Relaxed structures from a DFT study of SiCl4 adsorbed on bare Cu(111)

They can include metastable forms and reference structures, such as a clean host or a free molecule. Learned potentials proposed many of the starting structures, and made any amorphous part.

A slab (Cl4Cu64Si), relaxed in r2SCAN+rVV10 with the first 32 atoms held:
69
Lattice="10.07 0 0 -5.035 8.7209 0 0 0 27" pbc="T T F"
Cu 0 1.454 5
Cu 2.518 1.454 5
Cu 5.035 1.454 5
Cu 7.553 1.454 5
Cu -1.259 3.634 5
Cu 1.259 3.634 5
Cu 3.776 3.634 5
Cu 6.294 3.634 5
Cu -2.518 5.814 5
Cu 0 5.814 5
Cu 2.518 5.814 5
Cu 5.035 5.814 5
Cu -3.776 7.994 5
Cu -1.259 7.994 5
Cu 1.259 7.994 5
Cu 3.776 7.994 5
Cu 1.259 0.727 7.056
Cu 3.776 0.727 7.056
Cu 6.294 0.727 7.056
Cu 8.811 0.727 7.056
Cu 0 2.907 7.056
Cu 2.518 2.907 7.056
Cu 5.035 2.907 7.056
Cu 7.553 2.907 7.056
Cu -1.259 5.087 7.056
Cu 1.259 5.087 7.056
Cu 3.776 5.087 7.056
Cu 6.294 5.087 7.056
Cu -2.518 7.267 7.056
Cu 0 7.267 7.056
Cu 2.518 7.267 7.056
Cu 5.035 7.267 7.056
Cu 2.48 0.022 9.098
Cu 4.998 0.021 9.095
Cu 7.515 0.022 9.098
Cu 10.032 0.021 9.096
Cu 1.222 2.203 9.104
Cu 3.739 2.202 9.103
Cu 6.258 2.202 9.095
Cu 8.773 2.202 9.095
Cu -0.036 4.382 9.098
Cu 2.48 4.382 9.104
Cu 4.997 4.382 9.098
Cu 7.515 4.383 9.093
Cu -1.297 6.562 9.092
Cu 1.221 6.563 9.095
Cu 3.739 6.563 9.096
Cu 6.258 6.562 9.093
Cu -0.053 1.478 11.122
Cu 2.471 1.477 11.135
Cu 4.994 1.477 11.121
Cu 7.505 1.481 11.13
Cu -1.311 3.661 11.121
Cu 1.208 3.664 11.136
Cu 3.733 3.663 11.134
Cu 6.252 3.661 11.122
Cu -2.564 5.841 11.128
Cu -0.049 5.846 11.121
Cu 2.47 5.848 11.122
Cu 4.99 5.846 11.122
Cu -3.826 8.018 11.122
Cu -1.303 8.017 11.122
Cu 1.212 8.022 11.13
Cu 3.728 8.022 11.131
Cl 2.504 1.039 14.273
Cl 0.821 3.887 14.278
Cl 4.129 3.921 14.282
Si 2.483 2.947 14.955
Cl 2.482 2.942 16.975

A slab (Cl4Cu64Si), relaxed in r2SCAN+rVV10 with the first 32 atoms held:
69
Lattice="10.07 0 0 -5.035 8.7209 0 0 0 27" pbc="T T F"
Cu 0 1.454 5
Cu 2.518 1.454 5
Cu 5.035 1.454 5
Cu 7.553 1.454 5
Cu -1.259 3.634 5
Cu 1.259 3.634 5
Cu 3.776 3.634 5
Cu 6.294 3.634 5
Cu -2.518 5.814 5
Cu 0 5.814 5
Cu 2.518 5.814 5
Cu 5.035 5.814 5
Cu -3.776 7.994 5
Cu -1.259 7.994 5
Cu 1.259 7.994 5
Cu 3.776 7.994 5
Cu 1.259 0.727 7.056
Cu 3.776 0.727 7.056
Cu 6.294 0.727 7.056
Cu 8.811 0.727 7.056
Cu 0 2.907 7.056
Cu 2.518 2.907 7.056
Cu 5.035 2.907 7.056
Cu 7.553 2.907 7.056
Cu -1.259 5.087 7.056
Cu 1.259 5.087 7.056
Cu 3.776 5.087 7.056
Cu 6.294 5.087 7.056
Cu -2.518 7.267 7.056
Cu 0 7.267 7.056
Cu 2.518 7.267 7.056
Cu 5.035 7.267 7.056
Cu 2.479 0.022 9.095
Cu 4.998 0.022 9.096
Cu 7.516 0.021 9.093
Cu 10.032 0.021 9.092
Cu 1.222 2.201 9.095
Cu 3.739 2.202 9.098
Cu 6.256 2.201 9.096
Cu 8.774 2.202 9.098
Cu -0.038 4.383 9.103
Cu 2.481 4.382 9.095
Cu 4.997 4.382 9.095
Cu 7.515 4.383 9.104
Cu -1.296 6.562 9.104
Cu 1.221 6.562 9.098
Cu 3.739 6.564 9.093
Cu 6.257 6.562 9.098
Cu -0.045 1.476 11.122
Cu 2.47 1.481 11.13
Cu 4.987 1.481 11.131
Cu 7.503 1.477 11.122
Cu -1.306 3.657 11.135
Cu 1.217 3.658 11.121
Cu 3.729 3.661 11.13
Cu 6.24 3.658 11.122
Cu -2.569 5.844 11.135
Cu -0.044 5.843 11.134
Cu 2.476 5.841 11.122
Cu 4.982 5.841 11.121
Cu -3.826 8.027 11.121
Cu -1.307 8.029 11.121
Cu 1.214 8.026 11.122
Cu 3.729 8.021 11.127
Cl -1.302 3.213 14.275
Cl -2.957 6.077 14.275
Cl 0.35 6.079 14.277
Si -1.303 5.123 14.954
Cl -1.304 5.123 16.974

A slab (Cl4Cu64Si), relaxed in r2SCAN+rVV10 with the first 32 atoms held:
69
Lattice="10.07 0 0 -5.035 8.7209 0 0 0 27" pbc="T T F"
Cu 0 1.454 5
Cu 2.518 1.454 5
Cu 5.035 1.454 5
Cu 7.553 1.454 5
Cu -1.259 3.634 5
Cu 1.259 3.634 5
Cu 3.776 3.634 5
Cu 6.294 3.634 5
Cu -2.518 5.814 5
Cu 0 5.814 5
Cu 2.518 5.814 5
Cu 5.035 5.814 5
Cu -3.776 7.994 5
Cu -1.259 7.994 5
Cu 1.259 7.994 5
Cu 3.776 7.994 5
Cu 1.259 0.727 7.056
Cu 3.776 0.727 7.056
Cu 6.294 0.727 7.056
Cu 8.811 0.727 7.056
Cu 0 2.907 7.056
Cu 2.518 2.907 7.056
Cu 5.035 2.907 7.056
Cu 7.553 2.907 7.056
Cu -1.259 5.087 7.056
Cu 1.259 5.087 7.056
Cu 3.776 5.087 7.056
Cu 6.294 5.087 7.056
Cu -2.518 7.267 7.056
Cu 0 7.267 7.056
Cu 2.518 7.267 7.056
Cu 5.035 7.267 7.056
Cu 2.486 0.007 9.11
Cu 4.984 0.009 9.119
Cu 7.519 0.022 9.085
Cu 10.051 0.023 9.138
Cu 1.211 2.193 9.109
Cu 3.747 2.197 9.091
Cu 6.271 2.201 9.087
Cu 8.782 2.189 9.089
Cu -0.036 4.382 9.081
Cu 2.482 4.378 9.098
Cu 5.009 4.377 9.097
Cu 7.521 4.392 9.111
Cu -1.295 6.554 9.122
Cu 1.224 6.559 9.1
Cu 3.748 6.562 9.086
Cu 6.269 6.559 9.107
Cu 2.494 1.507 11.094
Cu 5.002 1.49 11.118
Cu 7.492 1.467 11.114
Cu -1.302 3.647 11.094
Cu 6.235 3.642 11.13
Cu 1.232 3.669 11.115
Cu 3.735 3.659 11.127
Cu -0.004 5.834 11.124
Cu 2.485 5.843 11.126
Cu 4.965 5.819 11.103
Cu 1.23 8.022 11.123
Cu 3.708 8.009 11.114
Cu -0.046 1.478 11.203
Cu -2.568 5.794 11.177
Cu -3.855 8.027 11.156
Cu -1.255 8.047 11.181
Cl -2.572 7.315 12.991
Si -0.974 3.426 13.281
Cl 0.003 1.613 13.829
Cl 0.26 4.895 14.114
Cl 7.402 3.42 14.467

A slab (Cl4Cu64Si), relaxed in r2SCAN+rVV10 with the first 32 atoms held:
69
Lattice="10.07 0 0 -5.035 8.7209 0 0 0 27" pbc="T T F"
Cu 0 1.454 5
Cu 2.518 1.454 5
Cu 5.035 1.454 5
Cu 7.553 1.454 5
Cu -1.259 3.634 5
Cu 1.259 3.634 5
Cu 3.776 3.634 5
Cu 6.294 3.634 5
Cu -2.518 5.814 5
Cu 0 5.814 5
Cu 2.518 5.814 5
Cu 5.035 5.814 5
Cu -3.776 7.994 5
Cu -1.259 7.994 5
Cu 1.259 7.994 5
Cu 3.776 7.994 5
Cu 1.259 0.727 7.056
Cu 3.776 0.727 7.056
Cu 6.294 0.727 7.056
Cu 8.811 0.727 7.056
Cu 0 2.907 7.056
Cu 2.518 2.907 7.056
Cu 5.035 2.907 7.056
Cu 7.553 2.907 7.056
Cu -1.259 5.087 7.056
Cu 1.259 5.087 7.056
Cu 3.776 5.087 7.056
Cu 6.294 5.087 7.056
Cu -2.518 7.267 7.056
Cu 0 7.267 7.056
Cu 2.518 7.267 7.056
Cu 5.035 7.267 7.056
Cu 2.495 0.016 9.084
Cu 5.01 0.013 9.094
Cu 7.507 0.014 9.115
Cu 10.042 0.019 9.084
Cu 1.228 2.211 9.113
Cu 3.74 2.205 9.111
Cu 6.265 2.197 9.094
Cu 8.78 2.196 9.089
Cu -0.02 4.379 9.119
Cu 2.485 4.378 9.113
Cu 4.989 4.373 9.11
Cu 7.523 4.384 9.092
Cu -1.293 6.556 9.077
Cu 1.231 6.563 9.138
Cu 3.733 6.552 9.109
Cu 6.266 6.562 9.092
Cu 2.472 1.449 11.112
Cu -0.051 1.466 11.118
Cu 5.003 1.49 11.105
Cu 7.52 1.494 11.12
Cu -1.317 3.647 11.115
Cu 6.263 3.656 11.122
Cu -2.577 5.83 11.126
Cu -0.079 5.842 11.121
Cu 5.021 5.854 11.108
Cu -3.824 8.018 11.124
Cu -1.309 8.015 11.109
Cu 3.756 8.031 11.107
Cu 1.187 3.63 11.175
Cu 3.769 3.643 11.175
Cu 2.496 5.864 11.166
Cu 1.234 8.04 11.203
Cl 2.453 4.388 13.005
Si -0.856 7.736 13.275
Cl 1.171 8.164 13.793
Cl -1.112 5.826 14.088
Cl 3.109 0.273 14.521

A slab (Cl4Cu64Si), relaxed in r2SCAN+rVV10 with the first 32 atoms held:
69
Lattice="10.07 0 0 -5.035 8.7209 0 0 0 27" pbc="T T F"
Cu 0 1.454 5
Cu 2.518 1.454 5
Cu 5.035 1.454 5
Cu 7.553 1.454 5
Cu -1.259 3.634 5
Cu 1.259 3.634 5
Cu 3.776 3.634 5
Cu 6.294 3.634 5
Cu -2.518 5.814 5
Cu 0 5.814 5
Cu 2.518 5.814 5
Cu 5.035 5.814 5
Cu -3.776 7.994 5
Cu -1.259 7.994 5
Cu 1.259 7.994 5
Cu 3.776 7.994 5
Cu 1.259 0.727 7.056
Cu 3.776 0.727 7.056
Cu 6.294 0.727 7.056
Cu 8.811 0.727 7.056
Cu 0 2.907 7.056
Cu 2.518 2.907 7.056
Cu 5.035 2.907 7.056
Cu 7.553 2.907 7.056
Cu -1.259 5.087 7.056
Cu 1.259 5.087 7.056
Cu 3.776 5.087 7.056
Cu 6.294 5.087 7.056
Cu -2.518 7.267 7.056
Cu 0 7.267 7.056
Cu 2.518 7.267 7.056
Cu 5.035 7.267 7.056
Cu 2.486 0.011 9.106
Cu 4.986 0.01 9.118
Cu 7.532 0.011 9.106
Cu 10.044 0.005 9.138
Cu 1.227 2.195 9.084
Cu 3.745 2.202 9.099
Cu 6.264 2.194 9.08
Cu 8.778 2.197 9.085
Cu -0.027 4.382 9.099
Cu 2.485 4.381 9.092
Cu 4.999 4.379 9.099
Cu 7.518 4.397 9.12
Cu -1.294 6.562 9.117
Cu 1.23 6.556 9.083
Cu 3.747 6.573 9.093
Cu 6.268 6.562 9.115
Cu -0.045 1.503 11.113
Cu 2.476 1.508 11.101
Cu 5.002 1.489 11.116
Cu 7.507 1.493 11.114
Cu -1.293 3.641 11.123
Cu 1.213 3.645 11.126
Cu 3.733 3.645 11.144
Cu 6.247 3.635 11.118
Cu -0.017 5.814 11.116
Cu 2.474 5.822 11.107
Cu 4.978 5.812 11.099
Cu 1.216 8.022 11.108
Cu -2.56 5.78 11.178
Cu -3.84 8.044 11.163
Cu -1.263 8.045 11.175
Cu 3.726 8.038 11.201
Cl -2.556 7.268 12.991
Si 2.745 6.141 13.292
Cl 3.647 8.018 13.778
Cl 3.981 4.789 14.278
Cl 0.984 6.171 14.385

A slab (Cl4Cu64Si), relaxed in rev-vdW-DF2 with the first 32 atoms held:
69
Lattice="10.204 0 0 -5.102 8.8369 0 0 0 27.3591" pbc="T T F"
Cu 0 1.473 5.066
Cu 2.551 1.473 5.066
Cu 5.102 1.473 5.066
Cu 7.653 1.473 5.066
Cu -1.276 3.682 5.066
Cu 1.276 3.682 5.066
Cu 3.826 3.682 5.066
Cu 6.378 3.682 5.066
Cu -2.551 5.891 5.066
Cu 0 5.891 5.066
Cu 2.551 5.891 5.066
Cu 5.102 5.891 5.066
Cu -3.826 8.1 5.066
Cu -1.276 8.1 5.066
Cu 1.276 8.1 5.066
Cu 3.826 8.1 5.066
Cu 1.276 0.737 7.15
Cu 3.826 0.737 7.15
Cu 6.378 0.737 7.15
Cu 8.928 0.737 7.15
Cu 0 2.946 7.15
Cu 2.551 2.946 7.15
Cu 5.102 2.946 7.15
Cu 7.653 2.946 7.15
Cu -1.276 5.155 7.15
Cu 1.276 5.155 7.15
Cu 3.826 5.155 7.15
Cu 6.378 5.155 7.15
Cu -2.551 7.364 7.15
Cu 0 7.364 7.15
Cu 2.552 7.364 7.15
Cu 5.102 7.364 7.15
Cu 2.517 0.02 9.215
Cu 5.069 0.02 9.215
Cu 7.62 0.019 9.213
Cu 10.169 0.019 9.213
Cu 1.242 2.228 9.214
Cu 3.792 2.229 9.217
Cu 6.343 2.228 9.215
Cu 8.894 2.228 9.216
Cu -0.034 4.438 9.219
Cu 2.518 4.438 9.215
Cu 5.067 4.438 9.215
Cu 7.619 4.438 9.219
Cu -1.31 6.647 9.219
Cu 1.242 6.648 9.216
Cu 3.793 6.648 9.213
Cu 6.343 6.647 9.216
Cu -0.04 1.494 11.273
Cu 2.51 1.497 11.279
Cu 5.06 1.497 11.28
Cu 7.61 1.494 11.273
Cu -1.316 3.703 11.277
Cu 1.238 3.704 11.272
Cu 3.785 3.706 11.279
Cu 6.332 3.704 11.272
Cu -2.595 5.917 11.277
Cu -0.039 5.916 11.277
Cu 2.513 5.915 11.273
Cu 5.057 5.915 11.272
Cu -3.869 8.128 11.272
Cu -1.317 8.129 11.272
Cu 1.236 8.127 11.273
Cu 3.785 8.124 11.278
Cl -1.315 3.255 14.572
Cl -2.974 6.14 14.574
Cl 0.354 6.134 14.575
Si -1.312 5.176 15.257
Cl -1.312 5.174 17.291

A slab (Cl4Cu64Si), relaxed in vdW-DF2 with the first 32 atoms held:
69
Lattice="10.6168 0 0 -5.3084 9.1944 0 0 0 28.4661" pbc="T T F"
Cu 0 1.533 5.271
Cu 2.655 1.533 5.271
Cu 5.308 1.533 5.271
Cu 7.963 1.533 5.271
Cu -1.327 3.831 5.271
Cu 1.327 3.831 5.271
Cu 3.981 3.831 5.271
Cu 6.636 3.831 5.271
Cu -2.655 6.13 5.271
Cu 0 6.13 5.271
Cu 2.655 6.13 5.271
Cu 5.308 6.13 5.271
Cu -3.981 8.428 5.271
Cu -1.327 8.428 5.271
Cu 1.327 8.428 5.271
Cu 3.981 8.428 5.271
Cu 1.327 0.766 7.439
Cu 3.981 0.766 7.439
Cu 6.636 0.766 7.439
Cu 9.289 0.766 7.439
Cu 0 3.065 7.439
Cu 2.655 3.065 7.439
Cu 5.308 3.065 7.439
Cu 7.963 3.065 7.439
Cu -1.327 5.363 7.439
Cu 1.327 5.363 7.439
Cu 3.981 5.363 7.439
Cu 6.636 5.363 7.439
Cu -2.655 7.662 7.439
Cu 0 7.662 7.439
Cu 2.655 7.662 7.439
Cu 5.308 7.662 7.439
Cu 2.63 0.015 9.587
Cu 5.285 0.014 9.588
Cu 7.94 0.013 9.587
Cu 10.592 0.013 9.586
Cu 1.304 2.311 9.588
Cu 3.957 2.312 9.59
Cu 6.611 2.311 9.588
Cu 9.266 2.311 9.587
Cu -0.023 4.61 9.588
Cu 2.631 4.611 9.588
Cu 5.283 4.611 9.587
Cu 7.938 4.61 9.587
Cu -1.351 6.91 9.587
Cu 1.304 6.91 9.588
Cu 3.957 6.91 9.587
Cu 6.61 6.91 9.586
Cu -0.023 1.544 11.741
Cu 2.63 1.546 11.746
Cu 5.284 1.546 11.745
Cu 7.938 1.544 11.74
Cu -1.351 3.843 11.735
Cu 1.305 3.843 11.739
Cu 3.957 3.845 11.746
Cu 6.608 3.843 11.737
Cu -2.681 6.145 11.732
Cu -0.023 6.144 11.736
Cu 2.632 6.143 11.742
Cu 5.281 6.143 11.739
Cu -4.007 8.444 11.739
Cu -1.352 8.445 11.737
Cu 1.304 8.443 11.741
Cu 3.957 8.442 11.746
Cl -1.463 3.467 15.327
Cl -3.146 6.377 15.317
Cl 0.216 6.378 15.33
Si -1.468 5.408 16.015
Cl -1.475 5.411 18.071

A slab (Cl4Cu64Si), relaxed in rev-vdW-DF2 with the first 32 atoms held:
69
Lattice="10.204 0 0 -5.102 8.8369 0 0 0 27.3591" pbc="T T F"
Cu 0 1.473 5.066
Cu 2.551 1.473 5.066
Cu 5.102 1.473 5.066
Cu 7.653 1.473 5.066
Cu -1.276 3.682 5.066
Cu 1.276 3.682 5.066
Cu 3.826 3.682 5.066
Cu 6.378 3.682 5.066
Cu -2.551 5.891 5.066
Cu 0 5.891 5.066
Cu 2.551 5.891 5.066
Cu 5.102 5.891 5.066
Cu -3.826 8.1 5.066
Cu -1.276 8.1 5.066
Cu 1.276 8.1 5.066
Cu 3.826 8.1 5.066
Cu 1.276 0.737 7.15
Cu 3.826 0.737 7.15
Cu 6.378 0.737 7.15
Cu 8.928 0.737 7.15
Cu 0 2.946 7.15
Cu 2.551 2.946 7.15
Cu 5.102 2.946 7.15
Cu 7.653 2.946 7.15
Cu -1.276 5.155 7.15
Cu 1.276 5.155 7.15
Cu 3.826 5.155 7.15
Cu 6.378 5.155 7.15
Cu -2.551 7.364 7.15
Cu 0 7.364 7.15
Cu 2.552 7.364 7.15
Cu 5.102 7.364 7.15
Cu 2.523 0.004 9.229
Cu 5.054 0.006 9.238
Cu 7.624 0.02 9.202
Cu 1.231 2.22 9.226
Cu 3.801 2.224 9.209
Cu 6.358 2.227 9.204
Cu 8.903 2.219 9.212
Cu -0.035 4.435 9.203
Cu 2.519 4.434 9.216
Cu 5.079 4.432 9.215
Cu 7.627 4.448 9.233
Cu -1.31 6.64 9.239
Cu 1.246 6.644 9.215
Cu 3.801 6.646 9.204
Cu 6.356 6.644 9.226
Cu 10.189 0.02 9.255
Cu 2.534 1.524 11.238
Cu 5.036 5.89 11.249
Cu -0.039 1.491 11.341
Cu 5.075 1.507 11.267
Cu 7.599 1.482 11.258
Cu -1.311 3.694 11.255
Cu 1.255 3.713 11.261
Cu 3.79 3.703 11.277
Cu 6.324 3.686 11.275
Cu -2.596 5.866 11.32
Cu 0.003 5.908 11.262
Cu 2.522 5.915 11.276
Cu -3.903 8.13 11.301
Cu 1.254 8.123 11.272
Cu 3.764 8.111 11.262
Cu -1.262 8.153 11.327
Cl -2.597 7.408 13.145
Si -1.017 3.47 13.472
Cl -0.018 1.641 13.999
Cl 0.194 4.941 14.358
Cl 7.462 3.421 14.643

A slab (Cl4Cu64Si), relaxed in vdW-DF2 with the first 32 atoms held:
69
Lattice="10.6168 0 0 -5.3084 9.1944 0 0 0 28.4661" pbc="T T F"
Cu 0 1.533 5.271
Cu 2.655 1.533 5.271
Cu 5.308 1.533 5.271
Cu 7.963 1.533 5.271
Cu -1.327 3.831 5.271
Cu 1.327 3.831 5.271
Cu 3.981 3.831 5.271
Cu 6.636 3.831 5.271
Cu -2.655 6.13 5.271
Cu 0 6.13 5.271
Cu 2.655 6.13 5.271
Cu 5.308 6.13 5.271
Cu -3.981 8.428 5.271
Cu -1.327 8.428 5.271
Cu 1.327 8.428 5.271
Cu 3.981 8.428 5.271
Cu 1.327 0.766 7.439
Cu 3.981 0.766 7.439
Cu 6.636 0.766 7.439
Cu 9.289 0.766 7.439
Cu 0 3.065 7.439
Cu 2.655 3.065 7.439
Cu 5.308 3.065 7.439
Cu 7.963 3.065 7.439
Cu -1.327 5.363 7.439
Cu 1.327 5.363 7.439
Cu 3.981 5.363 7.439
Cu 6.636 5.363 7.439
Cu -2.655 7.662 7.439
Cu 0 7.662 7.439
Cu 2.655 7.662 7.439
Cu 5.308 7.662 7.439
Cu 0 0.004 9.614
Cu 7.944 0.016 9.561
Cu 1.296 2.306 9.58
Cu 3.969 2.308 9.574
Cu 6.627 2.312 9.567
Cu 9.268 2.323 9.591
Cu -2.654 4.617 9.635
Cu -0.039 4.598 9.595
Cu 2.634 4.61 9.577
Cu 5.298 4.603 9.579
Cu -1.356 6.904 9.619
Cu 1.311 6.909 9.575
Cu 3.965 6.908 9.568
Cu 6.628 6.906 9.606
Cu -2.671 9.187 9.613
Cu -0.044 9.19 9.613
Cu -0.021 1.539 11.735
Cu 7.918 1.522 11.698
Cu 2.65 1.591 11.686
Cu 5.298 1.564 11.725
Cu 1.341 3.849 11.704
Cu 3.959 3.844 11.741
Cu 6.582 3.817 11.725
Cu 0.044 6.142 11.691
Cu 2.643 6.145 11.737
Cu 5.241 6.112 11.694
Cu 1.332 8.44 11.733
Cu 3.928 8.432 11.719
Cu -1.33 3.821 11.839
Cu -2.694 6.069 11.764
Cu -4.086 8.473 11.771
Cu -1.262 8.498 11.796
Cl -2.694 7.701 13.643
Si -1.179 3.681 14.161
Cl -0.258 1.861 14.831
Cl 0.001 5.213 15.043
Cl 7.582 3.741 15.181
